Relaxed crystal structures

CoAl2Se4 (Fd-3m), relaxed in r2SCAN+rVV10:
{"group": "Fd-3m", "origin": 2, "cell": {"a": 10.494}, "sites": [["Co", "8a", 0.125, 0.125, 0.125], ["Al", "16d", 0.5, 0.5, 0.5], ["Se", "32e", 0.2574, 0.2574, 0.2574]]}

CoAl2Se4 (I-4), relaxed in r2SCAN+rVV10:
{"group": "I-4", "cell": {"a": 5.51, "c": 10.845}, "sites": [["Co", "2a", 0, 0, 0], ["Al", "2b", 0, 0, 0.5], ["Al", "2c", 0, 0.5, 0.25], ["Se", "8g", 0.2601, 0.2424, 0.1306]]}

CoAl2Se4 (P-3m1), relaxed in r2SCAN+rVV10:
{"group": "P-3m1", "cell": {"a": 3.795, "c": 12.78}, "sites": [["Co", "1b", 0, 0, 0.5], ["Al", "2d", "1/3", "2/3", 0.2168], ["Se", "2d", "1/3", "2/3", 0.8685], ["Se", "2d", "1/3", "2/3", 0.3971]]}

CoAl2Se4 (Pna21), relaxed in r2SCAN+rVV10:
{"group": "Pna2_1", "cell": {"a": 13.366, "b": 7.793, "c": 6.373}, "sites": [["Al", "4a", 0.0868, 0.7577, -0.0006], ["Co", "4a", 0.333, 0.0016, 0.0007], ["Al", "4a", 0.3327, 0.5061, 0], ["Se", "4a", 0.081, 0.2528, 0.3626], ["Se", "4a", 0.0812, 0.7559, 0.3765], ["Se", "4a", 0.3373, 0.997, 0.3819], ["Se", "4a", 0.3369, 0.5161, 0.3777]]}

CoAl2Se4 (P21/m), relaxed in r2SCAN+rVV10:
{"group": "P2_1/m", "cell": {"a": 6.592, "b": 3.764, "c": 12.739, "beta": 90.26}, "sites": [["Al", "2e", 0.2582, 0.25, 0.5003], ["Co", "2e", 0.574, 0.25, 0.2055], ["Al", "2e", 0.087, 0.75, 0.2018], ["Se", "2e", 0.5832, 0.25, 0.3934], ["Se", "2e", 0.0817, 0.75, 0.3942], ["Se", "2e", 0.9106, 0.25, 0.1323], ["Se", "2e", 0.416, 0.75, 0.1297]]}

CoAl2Se4 (P21/m), relaxed in r2SCAN+rVV10:
{"group": "P2_1/m", "cell": {"a": 6.59, "b": 3.761, "c": 12.944, "beta": 99.73}, "sites": [["Al", "2e", 0.2575, 0.25, 0.4998], ["Co", "2e", 0.4975, 0.25, 0.2054], ["Al", "2e", 0.9811, 0.75, 0.2013], ["Se", "2e", 0.55, 0.25, 0.3938], ["Se", "2e", 0.0461, 0.75, 0.3939], ["Se", "2e", 0.1353, 0.25, 0.1328], ["Se", "2e", 0.628, 0.75, 0.1287]]}

CoAl2Se4 (P21/c), relaxed in r2SCAN+rVV10:
{"group": "P2_1/a", "cell": {"a": 6.543, "b": 7.586, "c": 12.733, "beta": 89.9}, "sites": [["Al", "4e", 0.2553, 0.125, 0.5001], ["Co", "4e", 0.5888, 0.1289, 0.207], ["Al", "4e", 0.579, 0.6218, 0.2002], ["Se", "4e", 0.5871, 0.1275, 0.3956], ["Se", "4e", 0.5811, 0.6232, 0.392], ["Se", "4e", 0.9171, 0.1287, 0.1298], ["Se", "4e", 0.918, 0.6216, 0.1319]]}

CoAl2Se4 (P-42m), relaxed in r2SCAN+rVV10:
{"group": "P-42m", "cell": {"a": 5.51, "c": 5.653}, "sites": [["Co", "1a", 0, 0, 0], ["Al", "2e", 0.5, 0, 0], ["Se", "4n", 0.2491, 0.2491, 0.2548]]}

CoAl2Se4 (I-42m), relaxed in r2SCAN+rVV10:
{"group": "I-42m", "cell": {"a": 5.41, "c": 11.2}, "sites": [["Co", "2a", 0, 0, 0], ["Al", "4d", 0, 0.5, 0.25], ["Se", "8i", 0.2614, 0.2614, 0.1201]]}

CoAl2Se4 (P-42c), relaxed in r2SCAN+rVV10:
{"group": "P-42c", "cell": {"a": 5.502, "c": 10.775}, "sites": [["Co", "2b", 0.5, 0, 0.25], ["Al", "2d", 0, 0.5, 0.25], ["Al", "2f", 0.5, 0.5, 0], ["Se", "8n", 0.2365, 0.239, 0.1181]]}

CoAl2Se4 (P-421m), relaxed in r2SCAN+rVV10:
{"group": "P-42_1m", "cell": {"a": 5.486, "c": 10.84}, "sites": [["Co", "2a", 0, 0, 0], ["Al", "2b", 0, 0, 0.5], ["Al", "2c", 0, 0.5, 0.2336], ["Se", "4e", 0.2639, 0.7639, 0.1298], ["Se", "4e", 0.2418, 0.7418, 0.6319]]}
